Relaxed structures from a DFT study of an O vacancy near the interface of SiO2 on Si(111)

They can include metastable forms and reference structures, such as a clean host or a free molecule. Learned potentials proposed many of the starting structures, and made any amorphous part.

A periodic cell (H6O84Si182, charge +2), relaxed in r2SCAN:
272
Lattice="11.5491 0 0 0 13.3358 0 -0.2515 0.7446 30.4363" pbc="T T T"
Si 7.577 0.22 0.555
Si 9.538 3.59 0.612
Si 11.444 0.244 0.74
Si 3.79 0.38 0.717
Si 1.971 3.431 0.681
Si 0.056 6.869 0.744
Si 9.532 10.183 0.691
Si 1.849 10.255 0.718
Si 5.587 10.279 0.727
Si 5.685 3.597 0.794
Si 3.776 6.923 0.785
Si 7.621 6.863 0.888
Si 7.633 2.442 1.407
Si 11.479 2.487 1.431
Si 7.56 9.147 1.449
Si 9.5 12.441 1.399
Si 1.87 12.503 1.427
Si 5.671 12.503 1.448
Si 1.916 5.686 1.489
Si 9.617 5.793 1.479
Si 11.483 9.115 1.475
Si 5.676 5.798 1.6
Si 3.729 9.136 1.57
Si 3.827 2.483 1.705
Si 7.64 2.46 3.793
Si 11.478 2.49 3.812
Si 9.587 5.796 3.84
Si 7.602 9.149 3.822
Si 11.472 9.132 3.831
Si 1.858 12.491 3.801
Si 5.69 12.493 3.822
Si 9.525 12.47 3.778
Si 1.879 5.76 3.854
Si 5.69 5.806 3.929
Si 3.764 9.143 3.904
Si 3.791 2.48 4.006
Si 1.83 1.357 4.643
Si 9.556 1.355 4.588
Si 7.647 4.686 4.604
Si 11.49 4.689 4.647
Si 1.837 8.003 4.62
Si 9.537 8.032 4.606
Si 3.766 11.383 4.631
Si 7.611 11.37 4.604
Si 11.467 11.374 4.571
Si 5.734 1.356 4.658
Si 3.781 4.704 4.726
Si 5.697 8.041 4.663
Si 11.47 11.38 6.94
Si 1.838 1.364 7.003
Si 5.726 1.363 7.006
Si 9.557 1.369 6.96
Si 7.647 4.703 6.964
Si 11.488 4.705 6.997
Si 1.849 8.026 6.975
Si 5.709 8.048 7.013
Si 9.549 8.039 6.975
Si 3.775 11.385 6.991
Si 7.628 11.375 6.967
Si 3.785 4.71 7.053
Si 1.835 10.259 7.734
Si 3.779 0.27 7.781
Si 7.642 0.251 7.771
Si 11.461 0.25 7.774
Si 1.851 3.59 7.783
Si 5.73 3.594 7.765
Si 9.559 3.592 7.755
Si 3.776 6.94 7.788
Si 7.631 6.923 7.776
Si 11.475 6.932 7.77
Si 5.704 10.277 7.773
Si 9.555 10.268 7.75
Si 3.781 0.28 10.146
Si 7.636 0.259 10.124
Si 11.461 0.261 10.136
Si 1.859 3.605 10.128
Si 5.741 3.604 10.112
Si 9.564 3.612 10.108
Si -0.057 6.944 10.13
Si 3.783 6.942 10.136
Si 7.636 6.934 10.142
Si 1.834 10.262 10.094
Si 5.71 10.284 10.131
Si 9.562 10.28 10.118
Si -0.075 2.497 10.887
Si 3.804 2.527 10.887
Si 7.658 2.48 10.895
Si 1.864 5.823 10.922
Si 5.699 5.815 10.914
Si 9.574 5.837 10.908
Si -0.084 9.159 10.936
Si 3.767 9.175 10.874
Si 7.643 9.17 10.901
Si 1.845 12.476 10.882
Si 5.706 12.501 10.932
Si 9.536 12.492 10.947
Si -0.059 2.514 13.232
Si 7.68 2.484 13.245
Si 3.821 2.564 13.233
Si 3.764 9.183 13.215
Si 1.842 12.472 13.231
Si 1.879 5.829 13.285
Si 5.697 5.813 13.275
Si 9.597 5.854 13.264
Si -0.092 9.164 13.314
Si 7.651 9.177 13.258
Si 5.699 12.515 13.3
Si 9.516 12.51 13.319
Si 1.897 1.394 13.863
Si 5.698 8.069 13.928
Si 5.72 1.437 14.018
Si 7.671 4.717 13.95
Si 1.866 8.056 14.032
Si 3.765 11.381 14.048
Si 9.605 1.409 14.104
Si -0.044 4.719 14.068
Si 9.527 8.049 14.142
Si -0.108 11.404 14.059
Si 7.592 11.369 14.131
Si 3.775 4.746 14.183
Si 1.962 1.386 16.154
Si 5.698 8.079 16.241
Si 7.709 4.707 16.268
Si 5.742 1.47 16.361
Si -0.006 4.731 16.436
Si 1.889 8.064 16.381
Si 3.73 11.377 16.41
Si 11.393 11.416 16.417
Si 9.667 1.438 16.495
Si 7.543 11.352 16.529
Si 3.783 4.762 16.632
Si 9.499 8.025 16.552
Si 7.658 13.658 17.036
Si 7.479 6.865 17.129
Si 1.747 10.284 17.107
Si 3.835 13.627 17.054
Si 0.127 13.651 17.115
Si 1.846 3.475 17.209
Si 5.815 3.704 17.19
Si -0.027 6.975 17.188
Si 9.609 3.698 17.262
Si 3.851 7.081 17.271
Si 5.563 10.186 17.261
Si 9.491 10.267 17.295
H 3.78 13.68 18.538
O 7.512 0.499 18.668
O 6.953 6.592 18.702
O 1.516 10.231 18.74
O 0.63 13.784 18.721
O 1.629 2.982 18.812
O 6.116 3.993 18.817
O 9.666 3.895 18.926
O 4.089 7.486 18.888
O 5.279 9.876 18.895
O 9.511 10.221 18.966
Si 0.198 6.79 19.506
Si 1.276 1.628 19.616
Si 6.571 5.32 19.636
Si 4.525 8.757 19.816
H 1.224 5.773 19.851
O 10.298 6.245 20.091
Si 7.973 13.425 20.113
Si 9.486 4.842 20.228
Si 1.602 9.551 20.182
O 0.701 8.176 20.288
O 2.634 1.142 20.448
Si 8.859 10.511 20.404
O 7.93 11.843 20.365
O 9.436 0.651 20.454
O 7.905 5.038 20.513
O 3.156 9.265 20.522
O 5.331 5.649 20.65
O 0.188 1.889 20.8
O 7.9 9.331 20.934
O 6.869 0.828 21.054
O 5.493 8.455 21.118
O 1.08 10.619 21.271
Si 10.643 0.909 21.478
O 10.006 10.674 21.513
O 10.031 4.121 21.572
O 11.337 12.871 21.925
Si 2.904 1.489 21.977
H 1.166 7.298 22.014
Si 6.677 9.171 21.963
Si -0.157 11.257 22.069
Si 5.057 5.654 22.224
Si 6.186 0.982 22.444
O 4.576 1.654 22.378
O 2.309 2.935 22.351
O 6.207 10.564 22.644
O 4.701 4.159 22.729
O 1.172 6.649 22.729
O 10.058 1.755 22.754
O 3.848 6.569 22.798
Si 10.239 3.348 22.937
O 6.486 5.88 22.947
O 2.439 13.733 23.048
O 6.65 2.301 23.289
O 7.184 8.325 23.271
O 6.042 13.034 23.312
Si 5.154 2.895 23.519
O 0.091 3.718 23.623
Si 2.459 6.356 23.65
O -0.014 10.856 23.613
Si 1.671 3.465 23.758
Si 6.108 11.538 23.917
Si 6.934 6.954 24.036
O 9.156 3.891 24.078
O 2.387 4.823 24.172
Si 2.012 0.708 24.605
O 8.332 6.352 24.719
O 0.506 13.556 24.737
O 1.991 2.311 24.838
O 4.767 11.328 24.759
O 7.379 11.531 24.908
O 4.668 2.714 25.012
O 2.39 7.174 25.038
Si 0.705 10.567 25.021
O 2.281 10.905 24.984
H 9.683 12.931 25.014
Si 8.926 4.974 25.178
O 5.809 6.993 25.185
O 0.583 9.011 25.356
O 3.1 13.317 25.546
Si 3.484 11.733 25.65
Si 10.94 12.949 25.751
Si 1.456 7.906 26.134
O -0.015 11.486 26.139
O 5.7 4.592 26.384
Si 7.572 11.904 26.482
Si 4.945 3.158 26.581
Si 5.701 6.205 26.611
O 9.271 4.701 26.661
O 7.579 13.496 26.761
O 0.316 7.055 26.945
O 8.979 11.26 26.937
O 10.845 13.904 27.034
O 2.471 8.491 27.247
O 3.776 11.404 27.199
O 5.877 2.053 27.264
O 7.096 6.547 27.315
O 6.376 11.261 27.316
O 3.604 3.275 27.442
O 4.378 6.64 27.387
O 8.377 2.506 27.608
Si 7.248 1.369 27.786
O 10.92 3.075 27.843
O 10.625 9.277 27.823
O 1.56 1.72 27.874
O 8.033 9.048 27.878
O 4.936 9.133 27.872
Si 9.433 3.651 27.959
Si 3.792 8.006 28.047
Si 9.254 10.118 28.047
Si 5.029 10.743 28.002
Si -0.029 1.58 28.082
Si 10.926 7.701 28.118
O 9.496 6.94 28.181
Si 7.972 7.483 28.282
Si 2.698 2.608 28.624
O 7.187 0.899 29.321
O 9.172 4.36 29.364
O 11.123 1.023 29.524
O 3.556 1.574 29.537
O 2.01 3.796 29.503
O 0.084 7.538 29.543
O 9.258 10.85 29.472
O 5.047 11.168 29.538
O 3.455 7.718 29.573
H 5.303 4.367 29.737
O 7.264 7.351 29.698
H 1.643 10.941 29.662

A periodic cell (H6O84Si182, charge +2), relaxed in r2SCAN:
272
Lattice="11.5491 0 0 0 13.3358 0 -0.2515 0.7446 30.4363" pbc="T T T"
Si 9.511 3.619 0.49
Si 11.443 0.305 0.629
Si 9.599 10.267 0.644
Si 7.579 0.159 0.654
Si 3.759 0.392 0.723
Si 1.957 3.459 0.689
Si -0.002 6.876 0.681
Si 3.724 6.928 0.715
Si 1.846 10.268 0.679
Si 5.602 10.341 0.658
Si 5.665 3.595 0.776
Si 7.606 6.839 0.776
Si 7.599 9.164 1.302
Si 7.64 2.445 1.353
Si 11.455 2.525 1.392
Si 1.843 12.519 1.4
Si 9.559 12.482 1.448
Si 1.881 5.717 1.473
Si 5.655 5.816 1.539
Si 9.594 5.79 1.457
Si 11.499 9.119 1.457
Si 3.756 9.155 1.492
Si 5.644 12.52 1.518
Si 3.821 2.5 1.718
Si 7.639 2.461 3.746
Si 7.616 9.149 3.709
Si 11.465 2.495 3.774
Si 1.859 5.767 3.83
Si 9.573 5.792 3.809
Si 3.771 9.145 3.836
Si 11.476 9.127 3.807
Si 1.842 12.491 3.776
Si 9.551 12.478 3.8
Si 5.68 5.817 3.872
Si 5.673 12.488 3.858
Si 3.785 2.478 4.006
Si 1.821 1.359 4.634
Si 9.558 1.369 4.588
Si 7.637 4.687 4.578
Si 11.484 4.689 4.633
Si 1.854 8.01 4.6
Si 9.535 8.035 4.573
Si 5.718 8.055 4.608
Si 3.751 11.373 4.628
Si 7.626 11.356 4.578
Si 11.481 11.363 4.588
Si 5.745 1.364 4.659
Si 3.78 4.716 4.703
Si 7.639 4.695 6.939
Si 9.546 8.03 6.947
Si 7.633 11.35 6.944
Si 11.476 11.359 6.948
Si 1.832 1.351 6.993
Si 5.728 1.355 7.001
Si 9.555 1.361 6.952
Si 3.783 4.703 7.03
Si 11.483 4.693 6.98
Si 1.856 8.017 6.953
Si 5.716 8.043 6.966
Si 3.764 11.364 6.985
Si 9.557 3.586 7.748
Si 7.65 0.231 7.762
Si 11.462 0.236 7.777
Si 3.782 0.256 7.777
Si 1.855 3.581 7.78
Si 5.732 3.588 7.762
Si 3.791 6.935 7.769
Si 7.633 6.918 7.761
Si 11.482 6.925 7.753
Si 1.841 10.238 7.755
Si 5.709 10.263 7.764
Si 9.56 10.251 7.759
Si 3.783 0.252 10.143
Si 1.859 3.582 10.126
Si 5.742 3.584 10.105
Si 9.56 3.588 10.097
Si -0.053 6.923 10.114
Si 3.792 6.92 10.117
Si 7.633 6.919 10.128
Si 1.836 10.227 10.11
Si 5.712 10.254 10.123
Si 9.564 10.252 10.128
Si 7.64 13.563 10.115
Si 11.459 13.567 10.136
Si -0.075 2.47 10.889
Si 3.814 2.504 10.891
Si 7.663 2.452 10.895
Si 1.877 5.807 10.919
Si 5.708 5.797 10.918
Si 9.577 5.817 10.892
Si 3.78 9.144 10.891
Si 7.646 9.15 10.923
Si 1.849 12.448 10.892
Si 5.718 12.472 10.935
Si -0.077 9.129 10.962
Si 9.541 12.464 10.969
Si 7.682 2.442 13.243
Si -0.068 2.47 13.231
Si 3.83 2.53 13.235
Si 9.596 5.82 13.239
Si 3.774 9.136 13.232
Si 1.84 12.428 13.237
Si 1.889 5.8 13.282
Si 5.703 5.781 13.277
Si -0.09 9.115 13.343
Si 7.653 9.15 13.286
Si 5.715 12.468 13.299
Si 9.514 12.47 13.343
Si 1.907 1.358 13.855
Si 5.735 1.388 14.027
Si -0.038 4.687 14.039
Si 7.686 4.681 13.953
Si 5.716 8.03 13.974
Si 3.781 11.344 14.045
Si 9.601 1.371 14.141
Si 1.885 8.019 14.084
Si -0.102 11.361 14.098
Si 3.791 4.717 14.199
Si 9.525 7.998 14.164
Si 7.604 11.34 14.202
Si 1.953 1.335 16.136
Si 7.713 4.636 16.264
Si 5.707 8.023 16.29
Si 5.73 1.389 16.363
Si -0.01 4.697 16.385
Si 1.887 8.012 16.44
Si 3.743 11.327 16.391
Si 9.638 1.387 16.535
Si 11.382 11.352 16.457
Si 3.795 4.72 16.642
Si 9.483 7.925 16.564
Si 7.554 11.317 16.62
Si 1.778 10.257 17.136
Si 0.124 13.611 17.12
Si 3.822 13.57 17.057
Si 1.843 3.449 17.166
Si 5.83 3.613 17.173
Si 7.459 6.761 17.209
Si -0.028 6.903 17.211
Si 7.637 13.633 17.179
Si 9.64 3.661 17.279
Si 3.879 7.039 17.35
Si 5.571 10.142 17.307
Si 9.5 10.153 17.346
H 3.772 13.616 18.537
O 1.561 3.012 18.74
O 6.918 6.413 18.747
O 0.655 13.786 18.679
O 7.437 0.534 18.79
O 6.183 3.817 18.775
O 1.647 10.299 18.761
O 9.739 3.886 18.913
O 4.179 7.421 18.945
O 5.248 9.842 18.911
O 9.538 9.963 18.987
Si 0.167 6.789 19.548
Si 1.27 1.656 19.589
Si 6.567 5.11 19.692
H 1.213 5.809 19.918
Si 4.553 8.719 19.894
O 10.249 6.247 20.075
O 0.592 8.265 20.118
O 7.958 11.696 20.119
Si 1.612 9.533 20.183
Si 8.044 13.306 20.166
O 2.63 1.191 20.324
Si 9.53 4.789 20.263
O 9.581 13.77 20.304
Si 8.894 10.41 20.409
O 7.933 4.857 20.516
O 3.139 9.156 20.536
O 0.156 1.929 20.717
O 5.285 5.269 20.678
O 7.993 9.26 21.088
O 5.538 8.52 21.178
O 1.124 10.6 21.273
O 7.218 0.562 21.38
Si 10.678 0.88 21.402
O 10.056 10.766 21.446
O 10.166 4.131 21.572
O 4.825 1.591 21.674
Si 3.219 1.581 21.778
O -0.066 12.908 21.882
Si -0.1 11.304 22.033
Si 6.718 9.202 22.089
O 2.646 3.044 22.207
Si 5.149 5.501 22.282
Si 6.126 1.026 22.443
O 10.016 1.711 22.622
O 6.55 6.231 22.596
O 1.31 6.837 22.592
O 6.316 10.689 22.597
O 3.849 6.389 22.691
Si 10.36 3.276 22.922
O 2.72 13.846 22.894
H 0.53 7.238 22.982
O 5.214 4.171 23.202
O 5.685 13.109 23.341
O 6.817 2.145 23.375
O 0.323 3.402 23.429
O 7.112 8.455 23.502
Si 1.913 3.426 23.615
Si 2.494 6.366 23.598
O -0.012 10.904 23.579
Si 6.069 11.648 23.874
Si 6.936 6.921 23.99
O 9.422 3.834 24.096
O 2.347 4.862 24.144
Si 6.254 3.413 24.214
Si 2.294 0.756 24.446
O 8.22 6.153 24.631
O 0.764 13.641 24.644
O 2.373 2.344 24.728
O 4.828 11.139 24.766
H 9.869 13.102 24.85
O 2.307 10.906 24.94
O 7.366 11.754 24.853
Si 8.28 4.538 24.987
O 5.679 6.658 25.009
O 2.393 7.24 24.97
Si 0.721 10.631 24.979
O 0.556 9.07 25.306
O 5.302 2.844 25.413
O 3.3 13.285 25.416
Si 3.551 11.694 25.579
Si 11.12 13.107 25.603
Si 1.469 7.98 26.067
O 0.036 11.61 26.07
Si 7.535 11.961 26.448
O 8.74 4.399 26.562
Si 5.686 6.351 26.605
O 10.949 0.709 26.897
O 0.358 7.129 26.915
O 8.951 11.318 26.907
O 7.437 13.527 26.852
Si 5.203 3.304 26.954
O 5.863 4.792 26.994
O 6.959 7.2 27.086
O 2.45 8.637 27.183
O 6.38 11.178 27.237
O 3.775 11.428 27.164
O 4.311 6.805 27.285
O 3.716 3.342 27.561
O 10.898 3.239 27.727
O 1.567 1.884 27.824
O 6.031 2.251 27.849
O 10.646 9.368 27.78
Si 9.334 3.645 27.866
O 9.434 7.045 27.935
Si 7.308 1.289 28.027
Si -0.032 1.753 27.968
O 8.608 2.217 28.031
Si 10.885 7.764 28.004
Si 3.714 8.096 28.029
Si 5.023 10.821 27.993
O 4.865 9.219 28.104
Si 9.345 10.291 28.087
Si 7.961 7.655 28.232
O 8.108 9.262 28.326
Si 2.716 2.675 28.628
O 9.159 4.458 29.275
O 11.149 1.158 29.433
O 9.54 11.141 29.449
O 2.03 3.853 29.538
O -0.064 7.545 29.489
O 3.292 7.671 29.522
O 5.087 11.394 29.499
O 7.214 13.917 29.478
O 3.487 1.58 29.566
O 7.304 7.171 29.619
H 1.612 10.966 29.624
H 5.244 4.363 29.734

A periodic cell (H6O84Si182, charge +1, net moment 1 μB), relaxed in r2SCAN:
272
Lattice="11.5491 0 0 0 13.3358 0 -0.2515 0.7446 30.4363" pbc="T T T"
Si 7.57 0.199 0.571
Si 9.521 3.595 0.57
Si 11.412 0.229 0.729
Si 3.769 0.356 0.74
Si 1.951 3.409 0.684
Si 0.033 6.859 0.726
Si 1.837 10.246 0.716
Si 9.531 10.19 0.68
Si 5.584 10.286 0.721
Si 5.667 3.579 0.788
Si 3.757 6.916 0.755
Si 7.61 6.842 0.861
Si 7.627 2.435 1.389
Si 11.451 2.476 1.413
Si 7.555 9.133 1.416
Si 9.486 12.43 1.431
Si 1.843 12.491 1.431
Si 1.899 5.676 1.467
Si 9.603 5.782 1.476
Si 11.472 9.103 1.468
Si 5.66 12.496 1.473
Si 5.658 5.788 1.578
Si 3.724 9.127 1.551
Si 3.812 2.469 1.709
Si 7.633 2.451 3.778
Si 11.465 2.478 3.798
Si 1.87 5.749 3.836
Si 9.579 5.786 3.833
Si 7.598 9.136 3.797
Si 11.465 9.121 3.824
Si 1.843 12.479 3.804
Si 5.682 12.483 3.837
Si 9.517 12.457 3.798
Si 5.68 5.797 3.91
Si 3.759 9.133 3.887
Si 3.783 2.468 4.008
Si 1.818 1.348 4.64
Si 9.546 1.347 4.59
Si 7.637 4.676 4.594
Si 11.483 4.677 4.637
Si 1.833 7.992 4.609
Si 5.693 8.031 4.648
Si 9.529 8.022 4.599
Si 3.754 11.37 4.631
Si 7.602 11.352 4.608
Si 11.459 11.359 4.581
Si 5.729 1.349 4.66
Si 3.772 4.696 4.717
Si 11.466 11.366 6.947
Si 1.832 1.353 7
Si 5.723 1.353 7.007
Si 9.552 1.359 6.96
Si 3.781 4.7 7.046
Si 7.642 4.693 6.956
Si 11.485 4.694 6.988
Si 1.847 8.014 6.966
Si 5.707 8.037 7.001
Si 9.545 8.029 6.969
Si 3.768 11.371 6.991
Si 7.623 11.358 6.969
Si 1.831 10.243 7.739
Si 7.639 0.238 7.771
Si 11.456 0.238 7.776
Si 3.774 0.258 7.78
Si 1.847 3.58 7.781
Si 5.727 3.585 7.764
Si 9.555 3.584 7.751
Si 3.774 6.93 7.782
Si 7.627 6.913 7.771
Si 11.473 6.921 7.765
Si 5.698 10.263 7.774
Si 9.551 10.254 7.757
Si 11.46 0.248 10.138
Si 3.781 0.266 10.146
Si 1.86 3.594 10.127
Si 5.742 3.593 10.111
Si 9.564 3.602 10.105
Si -0.057 6.934 10.126
Si 3.784 6.931 10.13
Si 7.636 6.924 10.138
Si 1.833 10.246 10.099
Si 5.709 10.269 10.132
Si 9.562 10.267 10.125
Si 7.637 13.581 10.125
Si -0.075 2.486 10.887
Si 3.806 2.515 10.886
Si 7.661 2.467 10.896
Si 1.865 5.813 10.919
Si 5.7 5.805 10.912
Si 9.574 5.827 10.906
Si -0.084 9.146 10.946
Si 3.767 9.161 10.88
Si 7.642 9.157 10.907
Si 1.844 12.462 10.886
Si 5.706 12.486 10.932
Si 9.536 12.479 10.954
Si -0.056 2.501 13.232
Si 7.689 2.47 13.247
Si 3.829 2.552 13.232
Si 3.768 9.168 13.222
Si 1.844 12.456 13.237
Si 1.884 5.819 13.282
Si 5.702 5.803 13.272
Si 9.601 5.843 13.262
Si -0.09 9.15 13.328
Si 7.654 9.165 13.267
Si 5.704 12.498 13.3
Si 9.521 12.497 13.328
Si 1.903 1.381 13.858
Si 7.677 4.705 13.948
Si 5.703 8.056 13.938
Si 5.728 1.42 14.014
Si 1.871 8.042 14.046
Si 9.613 1.395 14.117
Si -0.038 4.708 14.064
Si -0.106 11.392 14.078
Si 3.77 11.367 14.053
Si 7.596 11.358 14.144
Si 3.782 4.737 14.18
Si 9.527 8.034 14.156
Si 1.976 1.377 16.146
Si 7.718 4.688 16.263
Si 5.707 8.066 16.253
Si 5.756 1.445 16.355
Si 0.003 4.721 16.429
Si 1.895 8.048 16.396
Si 3.737 11.36 16.414
Si 11.397 11.404 16.442
Si 9.686 1.422 16.512
Si 7.551 11.341 16.545
Si 3.797 4.755 16.625
Si 9.499 8.002 16.568
Si 3.845 13.612 17.048
Si 7.474 6.835 17.149
Si 1.755 10.27 17.116
Si 0.158 13.643 17.136
Si 7.673 13.648 17.059
Si 1.863 3.471 17.194
Si 5.823 3.675 17.173
Si -0.022 6.957 17.2
Si 9.621 3.687 17.261
Si 3.864 7.072 17.289
Si 5.571 10.173 17.275
Si 9.489 10.244 17.318
H 3.788 13.671 18.531
O 7.519 0.5 18.686
O 6.925 6.539 18.705
O 1.537 10.229 18.749
O 0.708 13.785 18.722
O 1.662 2.992 18.793
O 6.125 3.934 18.795
O 9.682 3.892 18.912
O 4.111 7.476 18.9
O 5.288 9.863 18.904
O 9.485 10.182 18.984
Si 0.181 6.777 19.523
Si 1.337 1.643 19.622
Si 6.552 5.257 19.642
Si 4.546 8.743 19.841
H 1.202 5.759 19.876
O 10.268 6.244 20.075
Si 8.014 13.436 20.13
Si 9.486 4.818 20.237
Si 1.613 9.54 20.19
O 0.695 8.175 20.273
O 9.49 0.653 20.425
Si 8.861 10.505 20.434
O 7.955 11.851 20.371
O 2.712 1.209 20.45
O 7.896 4.977 20.494
O 3.165 9.243 20.528
O 5.277 5.534 20.626
O 0.241 1.901 20.786
O 7.909 9.339 21
O 6.934 0.845 21.089
O 5.515 8.451 21.137
O 1.102 10.606 21.28
Si 10.686 0.935 21.471
O 10.064 4.095 21.545
O 10.036 10.688 21.505
O -0.163 12.886 21.889
Si 2.985 1.582 21.98
H 1.164 7.333 22.011
Si 6.676 9.178 22.028
Si -0.131 11.278 22.063
Si 5.087 5.704 22.216
O 2.406 3.033 22.338
O 4.649 1.758 22.382
Si 6.214 1.011 22.462
O 6.175 10.602 22.624
O 10.101 1.762 22.737
O 6.549 6.095 22.739
O 3.832 6.591 22.738
O 1.173 6.677 22.717
O 4.85 4.264 22.928
Si 10.247 3.373 22.962
O 2.491 13.815 23.031
O 6.733 2.278 23.345
O 5.963 13.05 23.29
O 7.152 8.424 23.394
Si 5.275 2.939 23.617
O 0.151 3.711 23.554
Si 2.467 6.403 23.635
O -0.004 10.906 23.612
Si 1.715 3.523 23.742
Si 6.083 11.564 23.907
Si 6.995 6.947 24.024
O 9.2 3.873 24.063
O 2.404 4.885 24.191
Si 2.051 0.769 24.59
O 8.356 6.331 24.662
O 0.543 13.62 24.734
O 2.056 2.369 24.823
O 4.763 11.326 24.777
O 7.366 11.587 24.885
H 9.707 12.968 24.948
O 2.397 7.26 25.003
Si 0.698 10.613 25.027
O 2.276 10.942 24.996
O 4.753 2.686 25.086
O 5.762 6.827 25.083
Si 8.479 4.767 25.195
O 0.558 9.061 25.36
O 3.125 13.353 25.53
Si 3.483 11.768 25.654
Si 10.947 13.011 25.714
Si 1.452 7.956 26.115
O -0.02 11.549 26.13
Si 7.566 11.93 26.466
O 5.602 4.591 26.598
O 9.259 4.682 26.619
Si 5.662 6.205 26.582
Si 4.937 3.128 26.667
O 7.582 13.515 26.768
O 0.34 7.093 26.944
O 8.964 11.262 26.916
O 10.784 13.951 26.999
O 2.458 8.57 27.227
O 3.768 11.457 27.21
O 4.344 6.721 27.326
O 7.044 6.656 27.255
O 6.367 11.284 27.298
O 5.863 2.036 27.382
O 3.543 3.177 27.449
O 8.386 2.49 27.706
Si 7.261 1.362 27.83
O 10.614 9.3 27.823
O 1.5 1.657 27.924
O 10.904 3.094 27.911
Si 9.414 3.709 27.911
O 4.917 9.187 27.914
Si 3.769 8.057 28.024
O 8.015 9.093 27.966
Si 5.023 10.794 28.005
Si -0.1 1.584 28.094
O 9.476 6.966 28.137
Si 10.909 7.713 28.086
Si 9.252 10.149 28.052
Si 7.954 7.502 28.258
Si 2.651 2.545 28.641
O 9.158 4.415 29.345
O 7.199 0.821 29.35
O 11.043 0.969 29.52
O 1.992 3.753 29.519
O 0.044 7.539 29.53
O 3.423 7.724 29.548
O 9.293 10.918 29.464
O 5.057 11.239 29.54
O 3.521 1.524 29.562
H 5.272 4.343 29.735
O 7.264 7.293 29.682
H 1.627 10.942 29.66
